Relaxed point defects in O27Mg22Ti6 (R-3m)

Each is one defect in a periodic cell, named by the atoms that it adds and removes. Nearby atoms may have rearranged, and its site needn't be the most stable one. Unless it was free, the lattice is the bulk crystal's, which may come from another functional.

One Ti vacancy (Mg264O324Ti71, net moment 1.2 μB), relaxed in r2SCAN:
659
Lattice="8.9122 0 0 0 -10.2783 0.0104 -13.3683 -0.7876 -68.6919" pbc="T T T"
Mg -11.883 -10.204 -67.463
Mg -8.912 -10.204 -67.463
Mg -5.941 -10.204 -67.463
Mg -10.398 -7.634 -67.466
Mg -7.427 -7.634 -67.466
Mg -4.456 -7.634 -67.466
Mg -11.883 -5.065 -67.468
Mg -8.912 -5.065 -67.468
Mg -5.941 -5.065 -67.468
Mg -10.398 -2.495 -67.471
Mg -7.427 -2.495 -67.471
Mg -4.456 -2.495 -67.471
O -10.398 -4.201 -66.252
O -7.427 -4.201 -66.252
O -4.456 -4.201 -66.252
O -11.883 -1.631 -66.255
O -8.912 -1.631 -66.255
O -5.941 -1.631 -66.255
O -10.398 -9.34 -66.247
O -7.427 -9.34 -66.247
O -4.456 -9.34 -66.247
O -11.883 -6.77 -66.249
O -8.912 -6.77 -66.249
O -5.941 -6.77 -66.249
Mg -11.883 -8.476 -65.031
Mg -8.912 -8.476 -65.031
Mg -5.941 -8.476 -65.031
Mg -10.398 -5.907 -65.034
Mg -7.427 -5.907 -65.034
Mg -4.456 -5.907 -65.034
Mg -11.883 -3.337 -65.036
Mg -8.912 -3.337 -65.036
Mg -5.941 -3.337 -65.036
Mg -10.398 -0.768 -65.039
Mg -7.427 -0.768 -65.039
Mg -4.456 -0.768 -65.039
O -11.883 -10.182 -63.812
O -8.912 -10.182 -63.812
O -5.941 -10.182 -63.812
O -10.398 -7.612 -63.815
O -7.427 -7.612 -63.815
O -4.456 -7.612 -63.815
O -11.883 -5.043 -63.817
O -8.912 -5.043 -63.817
O -5.941 -5.043 -63.817
O -10.398 -2.473 -63.82
O -7.427 -2.473 -63.82
O -4.456 -2.473 -63.82
Mg -10.398 -9.318 -62.597
Mg -7.427 -9.318 -62.597
Mg -4.456 -9.318 -62.597
Mg -11.883 -6.749 -62.599
Mg -8.912 -6.749 -62.599
Mg -5.941 -6.749 -62.599
Mg -10.398 -4.179 -62.602
Mg -7.427 -4.179 -62.602
Mg -4.456 -4.179 -62.602
Mg -11.883 -1.61 -62.604
Mg -8.912 -1.61 -62.604
Mg -5.941 -1.61 -62.604
O -11.883 -8.455 -61.38
O -8.912 -8.455 -61.38
O -5.941 -8.455 -61.38
O -10.398 -5.885 -61.383
O -7.427 -5.885 -61.383
O -4.456 -5.885 -61.383
O -11.883 -3.315 -61.385
O -8.912 -3.315 -61.385
O -5.941 -3.315 -61.385
O -10.398 -0.746 -61.388
O -7.427 -0.746 -61.388
O -4.456 -0.746 -61.388
Mg -8.912 -10.16 -60.162
Mg -5.941 -10.16 -60.162
Mg -2.971 -10.16 -60.162
Mg -10.398 -7.591 -60.165
Mg -7.427 -7.591 -60.165
Mg -4.456 -7.591 -60.165
Mg -8.912 -5.021 -60.167
Mg -5.941 -5.021 -60.167
Mg -2.971 -5.021 -60.167
Mg -10.398 -2.452 -60.17
Mg -7.427 -2.452 -60.17
Mg -4.456 -2.452 -60.17
O -10.398 -4.158 -58.951
O -7.427 -4.158 -58.951
O -4.456 -4.158 -58.951
O -8.912 -1.588 -58.954
O -5.941 -1.588 -58.954
O -2.971 -1.588 -58.954
O -10.398 -9.297 -58.946
O -7.427 -9.297 -58.946
O -4.456 -9.297 -58.946
O -8.912 -6.727 -58.948
O -5.941 -6.727 -58.948
O -2.971 -6.727 -58.948
Mg -8.912 -8.433 -57.73
Mg -5.941 -8.433 -57.73
Mg -2.971 -8.433 -57.73
Mg -10.398 -5.863 -57.733
Mg -7.427 -5.863 -57.733
Mg -4.456 -5.863 -57.733
Mg -8.912 -3.294 -57.735
Mg -5.941 -3.294 -57.735
Mg -2.971 -3.294 -57.735
Mg -10.398 -0.724 -57.738
Mg -7.427 -0.724 -57.738
Mg -4.456 -0.724 -57.738
O -8.912 -10.139 -56.511
O -5.941 -10.139 -56.511
O -2.971 -10.139 -56.511
O -10.398 -7.569 -56.514
O -7.427 -7.569 -56.514
O -4.456 -7.569 -56.514
O -8.912 -5 -56.516
O -5.941 -5 -56.516
O -2.971 -5 -56.516
O -10.398 -2.43 -56.519
O -7.427 -2.43 -56.519
O -4.456 -2.43 -56.519
Mg -10.398 -9.275 -55.295
Mg -7.427 -9.275 -55.295
Mg -4.456 -9.275 -55.295
Mg -8.912 -6.706 -55.298
Mg -5.941 -6.706 -55.298
Mg -2.971 -6.706 -55.298
Mg -10.398 -4.136 -55.301
Mg -7.427 -4.136 -55.301
Mg -4.456 -4.136 -55.301
Mg -8.912 -1.566 -55.303
Mg -5.941 -1.566 -55.303
Mg -2.971 -1.566 -55.303
O -8.912 -8.411 -54.079
O -5.941 -8.411 -54.079
O -2.971 -8.411 -54.079
O -10.398 -5.842 -54.082
O -7.427 -5.842 -54.082
O -4.456 -5.842 -54.082
O -8.912 -3.272 -54.084
O -5.941 -3.272 -54.084
O -2.971 -3.272 -54.084
O -10.398 -0.703 -54.087
O -7.427 -0.703 -54.087
O -4.456 -0.703 -54.087
Mg -8.912 -10.117 -52.861
Mg -5.941 -10.117 -52.861
Mg -2.971 -10.117 -52.861
Mg -7.427 -7.548 -52.863
Mg -4.456 -7.548 -52.863
Mg -1.485 -7.548 -52.863
Mg -8.912 -4.978 -52.866
Mg -5.941 -4.978 -52.866
Mg -2.971 -4.978 -52.866
Mg -7.427 -2.409 -52.869
Mg -4.456 -2.408 -52.869
Mg -1.485 -2.409 -52.869
O -8.912 -1.545 -51.653
O -5.941 -1.545 -51.653
O -2.971 -1.545 -51.653
O -7.427 -9.254 -51.644
O -4.456 -9.254 -51.644
O -1.485 -9.254 -51.644
O -8.912 -6.684 -51.647
O -5.941 -6.684 -51.647
O -2.971 -6.684 -51.647
O -7.427 -4.114 -51.65
O -4.456 -4.114 -51.65
O -1.485 -4.114 -51.65
Mg -8.912 -8.39 -50.429
Mg -5.941 -8.39 -50.428
Mg -2.971 -8.39 -50.428
Mg -7.427 -5.821 -50.432
Mg -4.456 -5.82 -50.432
Mg -1.485 -5.821 -50.432
Mg -8.912 -3.25 -50.434
Mg -5.941 -3.25 -50.434
Mg -2.971 -3.25 -50.434
Mg -7.427 -0.681 -50.437
Mg -4.456 -0.681 -50.437
Mg -1.485 -0.681 -50.437
O -8.912 -10.096 -49.209
O -5.941 -10.096 -49.209
O -2.971 -10.096 -49.209
O -7.427 -7.526 -49.213
O -4.456 -7.526 -49.212
O -1.485 -7.526 -49.213
O -8.912 -4.957 -49.216
O -5.941 -4.957 -49.216
O -2.971 -4.957 -49.216
O -7.427 -2.386 -49.218
O -4.456 -2.386 -49.218
O -1.486 -2.386 -49.218
Mg -7.427 -9.233 -47.994
Mg -4.456 -9.232 -47.994
Mg -1.485 -9.233 -47.994
Mg -8.912 -6.662 -47.997
Mg -5.941 -6.662 -47.996
Mg -2.971 -6.662 -47.996
Mg -7.427 -4.093 -48.002
Mg -4.456 -4.093 -48.001
Mg -1.485 -4.093 -48.002
Mg -8.912 -1.523 -48.001
Mg -5.941 -1.523 -48.001
Mg -2.971 -1.523 -48.001
O -8.912 -8.37 -46.781
O -5.941 -8.368 -46.78
O -2.971 -8.368 -46.78
O -7.427 -5.799 -46.78
O -4.456 -5.798 -46.778
O -1.486 -5.799 -46.78
O -8.912 -3.229 -46.788
O -5.941 -3.228 -46.787
O -2.971 -3.228 -46.787
O -7.426 -0.66 -46.781
O -4.456 -0.659 -46.78
O -1.486 -0.66 -46.781
Mg -5.941 -10.068 -45.554
Mg -2.971 -10.068 -45.554
Mg 0 -10.069 -45.555
Mg -7.426 -7.512 -45.566
Mg -4.456 -7.51 -45.562
Mg -1.486 -7.512 -45.566
Mg -5.941 -4.928 -45.565
Mg -2.971 -4.928 -45.565
Mg 0 -4.929 -45.567
Mg -7.427 -2.372 -45.57
Mg -4.456 -2.371 -45.568
Mg -1.486 -2.372 -45.57
O 0 -6.649 -44.35
O -7.426 -4.065 -44.357
O -4.456 -4.062 -44.35
O -1.486 -4.065 -44.357
O -7.424 -9.207 -44.344
O -4.456 -9.206 -44.339
O -1.488 -9.207 -44.344
O -5.941 -6.645 -44.346
O -2.971 -6.645 -44.346
O -5.94 -1.508 -44.344
O -2.972 -1.508 -44.344
O 0 -1.509 -44.348
Mg -7.425 -5.79 -43.162
Mg -4.456 -5.78 -43.152
Mg -1.487 -5.79 -43.162
Mg -7.424 -0.655 -43.151
Mg -1.488 -0.655 -43.151
Mg -5.942 -8.333 -43.1
Mg -2.97 -8.333 -43.1
Mg 0 -8.334 -43.106
Mg -5.942 -3.192 -43.107
Mg -2.97 -3.192 -43.107
Mg 0 -3.195 -43.114
Mg -4.456 -0.653 -43.148
O -5.941 -10.053 -41.983
O -2.971 -10.053 -41.983
O 0 -10.044 -42.005
O -5.946 -4.895 -42.007
O -2.967 -4.895 -42.007
O 0 -4.911 -42.022
O -7.425 -7.491 -41.881
O -4.456 -7.478 -41.885
O -1.487 -7.491 -41.881
O -7.428 -2.361 -41.879
O -4.456 -2.354 -41.861
O -1.485 -2.361 -41.879
Ti -5.922 -6.455 -40.566
Ti -2.991 -6.455 -40.566
Ti 0 -6.47 -40.571
Ti -7.431 -4.282 -40.567
Ti -1.481 -4.282 -40.567
Ti 0 -1.328 -40.566
Ti -7.433 -9.434 -40.54
Ti -4.456 -9.433 -40.545
Ti -1.479 -9.434 -40.54
Ti -4.456 -4.259 -40.522
Ti -5.925 -1.359 -40.521
Ti -2.987 -1.359 -40.521
O -5.935 -8.307 -39.504
O -2.978 -8.307 -39.504
O 0 -8.307 -39.495
O 0 -3.166 -39.489
O -5.977 -3.237 -39.445
O -2.935 -3.237 -39.445
O -4.456 -0.783 -39.164
O -7.429 -5.97 -39.127
O -1.483 -5.97 -39.127
O -4.456 -5.92 -39.105
O -7.427 -0.834 -39.118
O -1.486 -0.834 -39.118
Ti 0 -10.009 -38.062
Ti -1.493 -7.829 -38.06
Ti 1.493 -7.829 -38.06
Ti 0 -4.86 -38.057
Ti -6.003 -4.84 -38.09
Ti -2.909 -4.84 -38.09
Ti -5.904 -10.089 -38.04
Ti -3.008 -10.089 -38.04
Ti -4.456 -7.832 -38.05
Ti -7.4 -2.666 -38.033
Ti -1.512 -2.666 -38.033
O -5.942 -6.782 -36.852
O -2.97 -6.782 -36.852
O 0 -6.774 -36.859
O -4.456 -4.285 -36.809
O -6.029 -1.594 -36.781
O -2.883 -1.594 -36.781
O 0 -1.617 -36.84
O -4.456 -9.43 -36.667
O -1.482 -9.428 -36.686
O 1.482 -9.428 -36.686
O -1.472 -4.292 -36.676
O 1.472 -4.292 -36.676
Ti -5.939 -8.532 -35.477
Ti -2.973 -8.532 -35.477
Ti 0 -8.523 -35.458
Ti -4.456 -5.967 -35.484
Ti -1.496 -5.965 -35.464
Ti 1.496 -5.965 -35.464
Ti -5.918 -3.362 -35.543
Ti -2.994 -3.362 -35.543
Ti 0 -3.389 -35.486
Ti -4.456 -0.863 -35.512
Ti -1.475 -0.824 -35.45
Ti 1.475 -0.824 -35.45
Ti -4.456 -7.631 -33.262
Ti -1.489 -7.639 -33.251
Ti 1.489 -7.639 -33.251
Ti -5.939 -5.077 -33.258
Ti -2.974 -5.077 -33.258
Ti -4.456 -2.499 -33.277
Ti -1.49 -2.503 -33.267
Ti 1.49 -2.503 -33.267
Ti -5.936 -10.224 -33.239
Ti -2.976 -10.224 -33.239
Ti 0 -10.224 -33.214
Ti 0 -5.087 -33.249
O -4.456 -9.314 -32.029
O -1.494 -9.319 -32.022
O 1.494 -9.319 -32.022
O -4.456 -4.177 -32.045
O -1.486 -4.186 -32.038
O 1.486 -4.186 -32.038
O -5.941 -6.843 -31.87
O -2.971 -6.843 -31.87
O 0 -6.847 -31.862
O -5.938 -1.711 -31.875
O -2.974 -1.711 -31.875
O 0 -1.714 -31.869
Ti -4.456 -5.795 -30.659
Ti -5.94 -3.617 -30.653
Ti -2.972 -3.617 -30.653
Ti -4.456 -0.66 -30.655
Ti -1.489 -0.661 -30.654
Ti 1.489 -0.661 -30.654
Ti -5.939 -8.758 -30.638
Ti -2.973 -8.758 -30.638
Ti 0 -8.758 -30.64
Ti -1.486 -5.797 -30.65
Ti 1.486 -5.797 -30.65
Ti 0 -3.619 -30.65
O -4.456 -7.653 -29.584
O -1.489 -7.656 -29.582
O 1.489 -7.656 -29.582
O -4.456 -2.521 -29.59
O -1.489 -2.52 -29.586
O 1.489 -2.52 -29.586
O -2.971 -10.46 -29.19
O 0 -10.46 -29.195
O 2.971 -10.46 -29.19
O -2.971 -5.317 -29.2
O 0 -5.32 -29.197
O 2.971 -5.317 -29.2
Ti -4.456 -9.341 -28.124
Ti -1.483 -9.347 -28.126
Ti 1.483 -9.347 -28.126
Ti -2.972 -7.173 -28.124
Ti 0 -7.174 -28.121
Ti 2.972 -7.173 -28.124
Ti -4.456 -4.202 -28.13
Ti -1.483 -4.206 -28.13
Ti 1.483 -4.206 -28.13
Ti -2.973 -2.034 -28.127
Ti 0 -2.036 -28.126
Ti 2.973 -2.034 -28.127
O -4.456 -6.147 -26.804
O -1.485 -6.145 -26.801
O 1.485 -6.145 -26.801
O -4.456 -1.009 -26.808
O -1.486 -1.006 -26.806
O 1.486 -1.006 -26.806
O -2.968 -8.734 -26.668
O 0 -8.734 -26.665
O 2.968 -8.734 -26.668
O -2.968 -3.595 -26.672
O 0 -3.596 -26.668
O 2.968 -3.595 -26.672
Mg -2.97 -10.446 -25.567
Mg 0 -10.446 -25.566
Mg 2.97 -10.446 -25.567
Mg -2.97 -5.307 -25.572
Mg 0 -5.307 -25.57
Mg 2.97 -5.307 -25.572
Mg -4.456 -7.849 -25.522
Mg -1.485 -7.849 -25.521
Mg 1.485 -7.849 -25.521
Mg -4.456 -2.711 -25.527
Mg -1.485 -2.71 -25.526
Mg 1.485 -2.71 -25.526
O -4.456 -9.574 -24.324
O -1.486 -9.574 -24.322
O 1.486 -9.574 -24.322
O -2.971 -6.992 -24.331
O 0 -6.992 -24.329
O 2.971 -6.992 -24.331
O -4.456 -4.435 -24.329
O -1.486 -4.435 -24.326
O 1.486 -4.435 -24.326
O -2.971 -1.853 -24.335
O 0 -1.852 -24.334
O 2.971 -1.853 -24.335
Mg -2.971 -8.711 -23.112
Mg 0 -8.711 -23.111
Mg 2.971 -8.711 -23.112
Mg -4.456 -6.128 -23.11
Mg -1.485 -6.128 -23.109
Mg 1.485 -6.128 -23.109
Mg -2.971 -3.572 -23.117
Mg 0 -3.571 -23.116
Mg 2.971 -3.572 -23.117
Mg -4.456 -0.989 -23.115
Mg -1.485 -0.989 -23.114
Mg 1.485 -0.989 -23.114
O -2.971 -10.41 -21.887
O 0 -10.41 -21.887
O 2.971 -10.41 -21.887
O -1.485 -7.84 -21.896
O 1.485 -7.84 -21.896
O 4.456 -7.84 -21.897
O -2.971 -5.271 -21.892
O 0 -5.271 -21.892
O 2.971 -5.271 -21.892
O -1.485 -2.701 -21.901
O 1.485 -2.701 -21.901
O 4.456 -2.701 -21.902
Mg -1.485 -9.546 -20.673
Mg 1.485 -9.546 -20.673
Mg 4.456 -9.546 -20.674
Mg -2.971 -6.977 -20.678
Mg 0 -6.977 -20.678
Mg 2.971 -6.977 -20.678
Mg -1.485 -4.406 -20.679
Mg 1.485 -4.406 -20.679
Mg 4.456 -4.407 -20.679
Mg -2.971 -1.838 -20.683
Mg 0 -1.838 -20.683
Mg 2.971 -1.838 -20.683
O -2.971 -8.682 -19.458
O 0 -8.682 -19.458
O 2.971 -8.682 -19.458
O -1.485 -6.113 -19.461
O 1.485 -6.113 -19.461
O 4.456 -6.113 -19.461
O -2.971 -3.543 -19.464
O 0 -3.543 -19.463
O 2.971 -3.543 -19.464
O -1.485 -0.974 -19.466
O 1.485 -0.974 -19.466
O 4.456 -0.974 -19.466
Mg -2.971 -10.389 -18.24
Mg 0 -10.388 -18.24
Mg 2.971 -10.389 -18.24
Mg -1.485 -7.818 -18.242
Mg 1.485 -7.818 -18.242
Mg 4.456 -7.818 -18.242
Mg -2.971 -5.249 -18.245
Mg 0 -5.249 -18.245
Mg 2.971 -5.249 -18.245
Mg -1.485 -2.679 -18.248
Mg 1.485 -2.679 -18.248
Mg 4.456 -2.679 -18.248
O -1.485 -9.524 -17.024
O 1.485 -9.524 -17.024
O 4.456 -9.524 -17.024
O -2.971 -6.955 -17.026
O 0 -6.955 -17.026
O 2.971 -6.955 -17.026
O -1.485 -4.385 -17.029
O 1.485 -4.385 -17.029
O 4.456 -4.385 -17.029
O -2.971 -1.816 -17.031
O 0 -1.816 -17.031
O 2.971 -1.816 -17.031
Mg -2.971 -8.661 -15.808
Mg 0 -8.661 -15.808
Mg 2.971 -8.661 -15.808
Mg -1.485 -6.091 -15.81
Mg 1.485 -6.091 -15.81
Mg 4.456 -6.091 -15.81
Mg -2.971 -3.522 -15.813
Mg 0 -3.522 -15.813
Mg 2.971 -3.522 -15.813
Mg -1.485 -0.952 -15.816
Mg 1.485 -0.952 -15.816
Mg 4.456 -0.952 -15.816
O 0 -10.366 -14.589
O 2.971 -10.366 -14.589
O 5.941 -10.366 -14.589
O -1.485 -7.797 -14.592
O 1.485 -7.797 -14.592
O 4.456 -7.797 -14.592
O 0 -5.227 -14.594
O 2.971 -5.227 -14.594
O 5.941 -5.227 -14.594
O -1.485 -2.658 -14.597
O 1.485 -2.658 -14.597
O 4.456 -2.658 -14.597
Mg -1.485 -9.503 -13.373
Mg 1.485 -9.503 -13.373
Mg 4.456 -9.503 -13.373
Mg 0 -6.933 -13.376
Mg 2.971 -6.933 -13.376
Mg 5.941 -6.933 -13.376
Mg -1.485 -4.364 -13.379
Mg 1.485 -4.364 -13.379
Mg 4.456 -4.364 -13.379
Mg 0 -1.794 -13.381
Mg 2.971 -1.794 -13.381
Mg 5.941 -1.794 -13.381
O 0 -8.639 -12.157
O 2.971 -8.639 -12.157
O 5.941 -8.639 -12.157
O -1.485 -6.069 -12.16
O 1.485 -6.069 -12.16
O 4.456 -6.069 -12.16
O 0 -3.5 -12.162
O 2.971 -3.5 -12.162
O 5.941 -3.5 -12.162
O -1.485 -0.93 -12.165
O 1.485 -0.93 -12.165
O 4.456 -0.93 -12.165
Mg 0 -10.345 -10.939
Mg 2.971 -10.345 -10.939
Mg 5.941 -10.345 -10.939
Mg -1.485 -7.775 -10.941
Mg 1.485 -7.775 -10.941
Mg 4.456 -7.775 -10.941
Mg 0 -5.206 -10.944
Mg 2.971 -5.206 -10.944
Mg 5.941 -5.206 -10.944
Mg -1.485 -2.636 -10.947
Mg 1.485 -2.636 -10.947
Mg 4.456 -2.636 -10.947
O -1.485 -9.481 -9.723
O 1.485 -9.481 -9.723
O 4.456 -9.481 -9.723
O 0 -6.912 -9.725
O 2.971 -6.912 -9.725
O 5.941 -6.912 -9.725
O -1.485 -4.342 -9.728
O 1.485 -4.342 -9.728
O 4.456 -4.342 -9.728
O 0 -1.772 -9.73
O 2.971 -1.772 -9.73
O 5.941 -1.772 -9.73
Mg 0 -8.617 -8.507
Mg 2.971 -8.617 -8.507
Mg 5.941 -8.617 -8.507
Mg -1.485 -6.048 -8.509
Mg 1.485 -6.048 -8.509
Mg 4.456 -6.048 -8.509
Mg 0 -3.478 -8.512
Mg 2.971 -3.478 -8.512
Mg 5.941 -3.478 -8.512
Mg -1.485 -0.909 -8.515
Mg 1.485 -0.909 -8.515
Mg 4.456 -0.909 -8.515
O 0 -10.323 -7.288
O 2.971 -10.323 -7.288
O 5.941 -10.323 -7.288
O 1.485 -7.754 -7.291
O 4.456 -7.754 -7.291
O 7.427 -7.754 -7.291
O 0 -5.184 -7.293
O 2.971 -5.184 -7.293
O 5.941 -5.184 -7.293
O 1.485 -2.614 -7.296
O 4.456 -2.614 -7.296
O 7.427 -2.614 -7.296
Mg 1.485 -9.459 -6.072
Mg 4.456 -9.459 -6.072
Mg 7.427 -9.459 -6.072
Mg 0 -6.89 -6.075
Mg 2.971 -6.89 -6.075
Mg 5.941 -6.89 -6.075
Mg 1.485 -4.32 -6.077
Mg 4.456 -4.32 -6.077
Mg 7.427 -4.32 -6.077
Mg 0 -1.751 -6.08
Mg 2.971 -1.751 -6.08
Mg 5.941 -1.751 -6.08
O 0 -8.596 -4.856
O 2.971 -8.596 -4.856
O 5.941 -8.596 -4.856
O 1.485 -6.026 -4.859
O 4.456 -6.026 -4.859
O 7.427 -6.026 -4.859
O 0 -3.457 -4.861
O 2.971 -3.457 -4.861
O 5.941 -3.457 -4.861
O 1.485 -0.887 -4.864
O 4.456 -0.887 -4.864
O 7.427 -0.887 -4.864
Mg 0 -10.302 -3.638
Mg 2.971 -10.302 -3.638
Mg 5.941 -10.302 -3.638
Mg 1.485 -7.732 -3.64
Mg 4.456 -7.732 -3.64
Mg 7.427 -7.732 -3.64
Mg 0 -5.162 -3.643
Mg 2.971 -5.162 -3.643
Mg 5.941 -5.162 -3.643
Mg 1.485 -2.593 -3.646
Mg 4.456 -2.593 -3.646
Mg 7.427 -2.593 -3.646
O 1.485 -9.438 -2.421
O 4.456 -9.438 -2.421
O 7.427 -9.438 -2.421
O 0 -6.868 -2.424
O 2.971 -6.868 -2.424
O 5.941 -6.868 -2.424
O 1.485 -4.299 -2.427
O 4.456 -4.299 -2.427
O 7.427 -4.299 -2.427
O 0 -1.729 -2.429
O 2.971 -1.729 -2.429
O 5.941 -1.729 -2.429
Mg 0 -8.574 -1.206
Mg 2.971 -8.574 -1.206
Mg 5.941 -8.574 -1.206
Mg 1.485 -6.004 -1.208
Mg 4.456 -6.004 -1.208
Mg 7.427 -6.004 -1.208
Mg 0 -3.435 -1.211
Mg 2.971 -3.435 -1.211
Mg 5.941 -3.435 -1.211
Mg 1.485 -0.865 -1.214
Mg 4.456 -0.865 -1.214
Mg 7.427 -0.865 -1.214
O 1.485 -7.71 0.011
O 4.456 -7.71 0.011
O 7.427 -7.71 0.011
O 0 -5.141 0.008
O 2.971 -5.141 0.008
O 5.941 -5.141 0.008
O 1.485 -2.571 0.005
O 4.456 -2.571 0.005
O 7.427 -2.571 0.005
O 0 -0.002 0.003
O 2.971 -0.002 0.003
O 5.941 -0.002 0.003
